Relaxed surfaces of Ge (Fd-3m)

Miller indices refer to the conventional cell with roughly a = 5.7 Å. A slab's termination, or an adsorbate's site, needn't be the most stable one. Unless it was free, the lattice is the bulk crystal's, which may come from another functional.

A (100) slab (Ge24), relaxed in r2SCAN:
24
Lattice="4.0114 0 0 0 8.0229 0 0 0 29.5008" pbc="T T F"
Ge 4.005 2.454 6.753
Ge 4.005 4.803 7.507
Ge 1.999 2.109 8.258
Ge 1.999 5.926 8.318
Ge 1.999 0.027 9.631
Ge 1.999 3.934 9.922
Ge 4.005 7.999 11.089
Ge 4.005 4.029 11.307
Ge 4.005 1.951 12.588
Ge 4.005 6.07 12.646
Ge 1.999 1.964 13.998
Ge 1.999 6.049 14.07
Ge 1.999 3.971 15.416
Ge 1.999 0.034 15.488
Ge 4.005 3.951 16.84
Ge 4.005 0.046 16.898
Ge 4.005 5.991 18.179
Ge 4.005 2.021 18.397
Ge 1.999 6.086 19.564
Ge 1.999 1.97 19.855
Ge 1.999 4.094 21.167
Ge 1.999 7.911 21.227
Ge 4.005 5.217 21.979
Ge 4.005 7.566 22.732

A (511) slab (Ge56), relaxed in r2SCAN:
56
Lattice="8.0229 0 0 -2.0057 10.422 0 0 0 28.366" pbc="T T F"
Ge 1.925 1.301 6.792
Ge 6.646 6.257 6.966
Ge 6 1.311 7.663
Ge 1.028 6.053 7.71
Ge 1.974 3.765 7.986
Ge 3.823 0.211 8.137
Ge 6.057 3.935 8.093
Ge 0.111 0.151 8.187
Ge 6.071 8.033 8.858
Ge 1.961 8.136 8.916
Ge 3.985 3.857 9.424
Ge 0.011 3.765 9.541
Ge 0.057 1.457 10.33
Ge 4.055 1.546 10.259
Ge 4.028 7.755 10.277
Ge -0.018 7.804 10.412
Ge -0.022 5.476 11.296
Ge 3.994 5.477 11.263
Ge 2.071 1.101 11.631
Ge 6.042 1.134 11.62
Ge 4.022 9.217 12.309
Ge 0.028 9.232 12.405
Ge 1.994 5.061 12.656
Ge 6.002 5.054 12.661
Ge 2.017 2.717 13.468
Ge 6.015 2.715 13.486
Ge 2.039 8.854 13.724
Ge 6.019 8.861 13.717
Ge 1.983 6.587 14.588
Ge 6.025 6.58 14.594
Ge 0.012 2.303 14.826
Ge 4.01 2.302 14.844
Ge -1.98 10.386 15.651
Ge 2.028 10.38 15.656
Ge 3.994 6.209 15.907
Ge 0 6.224 16.002
Ge -0.014 3.885 16.692
Ge 3.957 3.918 16.68
Ge 0.028 9.964 17.048
Ge 4.043 9.965 17.016
Ge 4.04 7.637 17.9
Ge 5.97 3.562 17.982
Ge -0.006 7.686 18.035
Ge 1.973 3.472 18.053
Ge 6.016 1.253 18.77
Ge 2.042 1.162 18.888
Ge 2.061 7.305 19.396
Ge 5.974 7.408 19.454
Ge 5.917 4.868 20.125
Ge -0.029 1.084 20.218
Ge 2.204 4.808 20.175
Ge 4.054 1.254 20.326
Ge 0.028 3.708 20.648
Ge 2.994 9.388 20.602
Ge 5.399 9.184 21.346
Ge 4.102 3.718 21.52

A (111) slab (Ge10), relaxed in r2SCAN:
10
Lattice="4.0114 0 0 -2.0057 3.474 0 0 0 27.8201" pbc="T T F"
Ge 2.006 1.158 6.951
Ge 0 0 7.71
Ge 0 0 10.212
Ge 0 2.316 11.026
Ge 0 2.316 13.497
Ge 2.006 1.158 14.323
Ge 2.006 1.158 16.794
Ge 0 0 17.608
Ge 0 0 20.11
Ge 0 2.316 20.87

A (110) slab (Ge16), relaxed in r2SCAN:
16
Lattice="4.0114 0 0 0 5.673 0 0 0 27.94" pbc="T T F"
Ge 1.994 1.555 6.643
Ge 4 0.341 7.417
Ge 1.994 2.708 8.898
Ge 4 4.143 8.958
Ge 1.994 1.334 10.944
Ge 4 5.582 10.981
Ge 1.994 2.741 12.963
Ge 4 4.157 12.988
Ge 1.994 1.321 14.967
Ge 4 5.577 14.992
Ge 1.994 2.745 16.974
Ge 4 4.171 17.01
Ge 1.994 1.306 18.997
Ge 4 5.545 19.056
Ge 1.994 3.177 20.538
Ge 4 4.391 21.312

A (211) slab (Ge28), relaxed in r2SCAN:
28
Lattice="4.0114 0 0 0 9.826 0 0 0 30.112" pbc="T T F"
Ge 0 7.413 7.591
Ge 2.006 1.675 7.951
Ge 0 0.189 8.091
Ge 2.006 6.66 8.96
Ge 2.006 4.021 9.222
Ge 0 0.882 10.519
Ge 0 3.343 10.5
Ge 2.006 7.287 11.417
Ge 2.006 9.765 11.597
Ge 0 6.582 12.673
Ge 0 4.146 12.787
Ge 2.006 0.797 13.927
Ge 2.006 3.272 13.902
Ge 0 7.377 15.007
Ge 0 9.819 15.105
Ge 2.006 4.098 16.21
Ge 2.006 6.572 16.185
Ge 0 3.224 17.325
Ge 0 0.787 17.439
Ge 2.006 7.431 18.515
Ge 2.006 0.082 18.695
Ge 0 4.026 19.612
Ge 0 6.487 19.593
Ge 2.006 3.348 20.89
Ge 2.006 0.71 21.152
Ge 0 7.18 22.021
Ge 2.006 5.695 22.161
Ge 0 9.783 22.521

A (531) slab (Ge60), relaxed in r2SCAN with the first 24 atoms held:
60
Lattice="6.948 0 0 2.316 13.7017 0 0 0 28.2837" pbc="T T F"
Ge 2.316 1.957 11.745
Ge 3.474 8.808 11.745
Ge 4.632 2.74 11.984
Ge 5.79 9.591 11.984
Ge 4.632 5.089 12.703
Ge 5.79 11.94 12.703
Ge 6.948 5.872 12.943
Ge 8.106 12.723 12.943
Ge 5.79 1.37 13.662
Ge 6.948 8.221 13.662
Ge 1.158 2.153 13.902
Ge 2.316 9.004 13.902
Ge 1.158 4.502 14.621
Ge 2.316 11.353 14.621
Ge 3.474 5.285 14.861
Ge 4.632 12.136 14.861
Ge 2.316 0.783 15.58
Ge 3.474 7.634 15.58
Ge 4.632 1.566 15.82
Ge 5.79 8.417 15.82
Ge 4.632 3.915 16.539
Ge 5.79 10.766 16.539
Ge 6.948 4.698 16.779
Ge 8.106 11.549 16.779
Ge 2.404 12.791 6.951
Ge 2.599 7.617 7.243
Ge 1.993 3.196 7.6
Ge 1.836 0.644 7.714
Ge 3.171 10.266 7.77
Ge 4.2 3.937 8.503
Ge 5.399 10.717 8.623
Ge 4.543 6.43 8.673
Ge 7.183 7.056 8.833
Ge 5.877 13.084 8.859
Ge 5.925 0.133 9.025
Ge 5.812 2.537 9.755
Ge 6.973 9.307 9.83
Ge 1.2 3.361 10.027
Ge 2.316 10.238 10.113
Ge 1.129 5.729 10.74
Ge 2.316 12.559 10.835
Ge 3.497 6.45 10.983
Ge 4.639 13.309 11.039
Ge 5.752 0.203 17.525
Ge 6.908 7.019 17.513
Ge 1.157 0.941 17.79
Ge 2.296 7.842 17.756
Ge 0.982 3.327 18.543
Ge 2.443 10.185 18.466
Ge 3.355 4.055 18.717
Ge 4.802 10.917 18.791
Ge 3.836 6.411 18.989
Ge 4.391 13.241 19.636
Ge 4.662 0.335 19.79
Ge 6.035 6.902 19.86
Ge 5.081 2.845 19.95
Ge 7.894 10.881 20.249
Ge 6.872 4.38 20.662
Ge 5.831 9.529 20.707
Ge 8.901 12.936 21.187

A (211) slab (Ge56), relaxed in r2SCAN:
56
Lattice="8.0229 0 0 0 9.826 0 0 0 28.954" pbc="T T F"
Ge 4.699 0.194 6.769
Ge 7.366 0.194 6.76
Ge 2.044 4.027 7.548
Ge 4.063 7.816 7.485
Ge 8.007 7.818 7.48
Ge 2.023 6.534 8.085
Ge 6.036 6.505 8.114
Ge 6.043 4.125 8.605
Ge 0.211 3.234 9.112
Ge 8.007 0.74 9.166
Ge 4.056 0.752 9.17
Ge 3.851 3.249 9.154
Ge 2.02 9.799 10.339
Ge 2.018 7.357 10.429
Ge 6.031 0.063 10.461
Ge 6.027 7.42 10.463
Ge 4.02 4.076 11.528
Ge 8.012 4.078 11.486
Ge 0.008 6.537 11.567
Ge 4.024 6.535 11.572
Ge 2.015 0.815 12.671
Ge 1.993 3.273 12.687
Ge 6.031 3.27 12.695
Ge 6.025 0.819 12.779
Ge 0.031 0.001 13.885
Ge 0.008 7.372 13.876
Ge 4.015 7.365 13.878
Ge 4 9.823 13.888
Ge 1.986 4.093 15.014
Ge 6.04 4.097 15.012
Ge 2.008 6.548 15.024
Ge 6.025 6.555 15.022
Ge 4.015 3.275 16.12
Ge 0.024 0.821 16.213
Ge 4.009 0.824 16.205
Ge 0.002 3.279 16.228
Ge 2.009 7.383 17.333
Ge 6.016 7.385 17.328
Ge 2.028 0.016 17.413
Ge 6.02 0.018 17.372
Ge 4.009 4.031 18.439
Ge 4.013 6.5 18.437
Ge 8.022 6.563 18.471
Ge 8.02 4.121 18.561
Ge 6.189 0.845 19.746
Ge 5.984 3.342 19.73
Ge 2.032 3.354 19.734
Ge 1.806 0.86 19.787
Ge 3.996 9.794 20.295
Ge 4.004 7.415 20.786
Ge 8.017 7.386 20.815
Ge 7.996 0.067 21.352
Ge 2.033 6.102 21.42
Ge 5.977 6.104 21.414
Ge 2.673 3.899 22.139
Ge 5.341 3.9 22.131

A (221) slab (Ge30), relaxed in r2SCAN:
30
Lattice="4.0114 0 0 0 12.0343 0 0 0 27.6098" pbc="T T F"
Ge 0 1.194 7.044
Ge 0 4.28 7.055
Ge 2.006 2.802 7.917
Ge 0 6.42 8.673
Ge 2.006 7.849 8.791
Ge 0 11.588 9.095
Ge 2.006 10.192 9.635
Ge 2.006 2.61 10.358
Ge 0 1.293 10.845
Ge 0 6.022 11.177
Ge 2.006 4.686 11.645
Ge 2.006 9.396 12.067
Ge 0 8.04 12.592
Ge 0 0.635 13.163
Ge 2.006 11.336 13.6
Ge 2.006 4.041 14.01
Ge 0 2.708 14.446
Ge 0 7.338 15.018
Ge 2.006 5.981 15.543
Ge 2.006 10.692 15.965
Ge 0 9.355 16.432
Ge 0 2.05 16.765
Ge 2.006 0.733 17.252
Ge 2.006 5.185 17.975
Ge 0 3.789 18.514
Ge 2.006 7.528 18.819
Ge 0 8.957 18.937
Ge 2.006 0.541 19.692
Ge 0 2.149 20.565
Ge 0 11.097 20.555

A (210) slab (Ge48), relaxed in r2SCAN:
48
Lattice="5.673 0 0 0 12.6853 0 0 0 29.1223" pbc="T T F"
Ge 5.125 0.598 7
Ge 5.611 8.806 7.762
Ge 4.546 11.091 8.02
Ge 3.207 2.216 8.108
Ge 2.46 4.624 8.234
Ge 4.13 6.717 8.724
Ge 1.255 0.742 8.791
Ge 2.583 11.41 9.433
Ge 0.196 5.047 9.457
Ge 1.224 9.391 9.94
Ge 4.306 3.224 10.151
Ge 2.809 7.559 10.683
Ge 5.633 1.253 10.811
Ge 4.157 12.022 11.339
Ge 1.392 5.734 11.475
Ge 5.629 10.122 11.943
Ge 2.822 3.831 12.05
Ge 4.19 8.257 12.596
Ge 1.393 1.909 12.696
Ge 5.579 6.355 13.307
Ge 2.801 12.679 13.309
Ge 1.364 10.777 13.885
Ge 4.211 4.425 13.962
Ge 2.8 8.879 14.515
Ge 5.637 2.538 14.608
Ge 4.201 0.64 15.237
Ge 1.374 6.992 15.16
Ge 2.743 5.062 15.816
Ge 5.638 11.423 15.813
Ge 4.23 9.507 16.427
Ge 1.353 3.159 16.527
Ge 5.659 7.586 17.073
Ge 2.792 1.295 17.179
Ge 4.228 5.683 17.648
Ge 1.321 12.08 17.783
Ge 2.796 10.164 18.311
Ge 5.646 3.857 18.44
Ge 1.469 8.192 18.971
Ge 4.06 2.025 19.183
Ge 5.419 0.007 19.69
Ge 3.032 6.369 19.666
Ge 4.092 10.675 20.331
Ge 1.293 4.7 20.399
Ge 5.296 6.793 20.888
Ge 0.37 9.201 21.015
Ge 1.709 0.325 21.103
Ge 2.774 2.611 21.36
Ge 2.288 10.819 22.123

A (310) slab (Ge60), relaxed in r2SCAN:
60
Lattice="8.9698 0 0 0 11.346 0 0 0 27.3548" pbc="T T F"
Ge 0.021 0.883 7.598
Ge 4.511 3.383 7.569
Ge 7.683 6.463 7.603
Ge 3.203 9.142 7.616
Ge 6.461 1.513 7.913
Ge 1.972 2.744 7.918
Ge 0.416 4.61 8.721
Ge 5.449 5.557 8.658
Ge 0.961 10.043 8.67
Ge 4.902 10.999 8.718
Ge 3.598 7.227 9.42
Ge 8.063 8.385 9.402
Ge 3.483 1.542 9.665
Ge 7.992 2.7 9.677
Ge 1.8 5.765 10.428
Ge 6.28 9.853 10.437
Ge 6.21 4.252 10.603
Ge 1.723 11.337 10.623
Ge 0.021 7.179 11.368
Ge 4.527 8.42 11.401
Ge 8.938 1.399 11.543
Ge 4.432 2.863 11.506
Ge 2.638 4.343 12.285
Ge 7.238 5.687 12.321
Ge 2.755 9.896 12.339
Ge 7.125 11.277 12.299
Ge 5.368 1.407 13.223
Ge 5.406 7.061 13.234
Ge 0.908 8.507 13.208
Ge 0.899 2.881 13.253
Ge 3.602 0.011 14.132
Ge 8.062 4.257 14.147
Ge 3.564 5.703 14.12
Ge 8.071 9.883 14.102
Ge 6.215 2.869 15.016
Ge 1.731 7.078 15.034
Ge 1.845 1.487 15.056
Ge 6.331 8.421 15.07
Ge 0.032 0.019 15.811
Ge 4.538 9.901 15.849
Ge 4.443 4.345 15.953
Ge 8.948 5.585 15.987
Ge 7.247 1.427 16.732
Ge 2.759 8.513 16.752
Ge 2.69 2.912 16.917
Ge 7.169 6.999 16.927
Ge 0.978 10.065 17.677
Ge 5.487 11.223 17.69
Ge 5.372 5.537 17.935
Ge 0.907 4.379 17.952
Ge 4.067 1.765 18.637
Ge 8.554 8.155 18.634
Ge 8.009 2.721 18.685
Ge 3.521 7.207 18.697
Ge 6.998 10.021 19.436
Ge 2.509 11.251 19.442
Ge 5.767 3.623 19.738
Ge 8.949 0.536 19.757
Ge 1.286 6.301 19.752
Ge 4.458 9.381 19.786

A (331) slab (Ge24), relaxed in r2SCAN:
24
Lattice="4.0114 0 0 2.0057 8.7427 0 0 0 28.5417" pbc="T T F"
Ge 2.006 1.45 6.582
Ge 4.011 0.511 7.655
Ge 4.011 4.595 8.125
Ge 2.006 3.177 8.424
Ge 2.006 7.763 9.572
Ge 4.011 6.355 9.838
Ge 2.006 2.319 10.799
Ge 4.011 0.923 11.161
Ge 4.011 5.513 12.165
Ge 2.006 4.13 12.457
Ge 4.011 0.003 13.464
Ge 4.011 7.362 13.782
Ge 2.006 3.221 14.759
Ge 4.011 1.837 15.078
Ge 4.011 6.453 16.085
Ge 2.006 5.07 16.377
Ge 4.011 0.918 17.38
Ge 4.011 8.264 17.742
Ge 2.006 4.228 18.703
Ge 4.011 2.821 18.97
Ge 4.011 7.407 20.117
Ge 2.006 5.989 20.416
Ge 4.011 1.33 20.886
Ge 2.006 0.391 21.96

A (531) slab (Ge30), relaxed in r2SCAN:
30
Lattice="6.948 0 0 -1.158 6.8508 0 0 0 28.044" pbc="T T F"
Ge 1.525 6.418 7.044
Ge 5.835 2.079 7.828
Ge 0.528 0.237 8.033
Ge 3.333 1.709 8.461
Ge 2.198 4.136 8.632
Ge 0.008 3.458 9.557
Ge 5.745 5.594 9.883
Ge 3.386 5.286 10.487
Ge 3.464 0.652 10.741
Ge 1.163 0.161 11.523
Ge 0.005 2.318 11.752
Ge 4.622 1.984 12.442
Ge 3.453 4.137 12.669
Ge 1.162 3.691 13.433
Ge 0.018 5.849 13.7
Ge 4.614 5.504 14.344
Ge 4.628 0.811 14.611
Ge 2.337 0.365 15.375
Ge 1.168 2.518 15.602
Ge 5.785 2.184 16.292
Ge 4.627 4.341 16.521
Ge 2.326 3.85 17.303
Ge 1.246 6.066 17.557
Ge 5.835 5.759 18.161
Ge 5.782 1.044 18.487
Ge 3.592 0.366 19.412
Ge 2.457 2.793 19.583
Ge 5.262 4.265 20.011
Ge -0.045 2.423 20.216
Ge 3.107 4.935 21
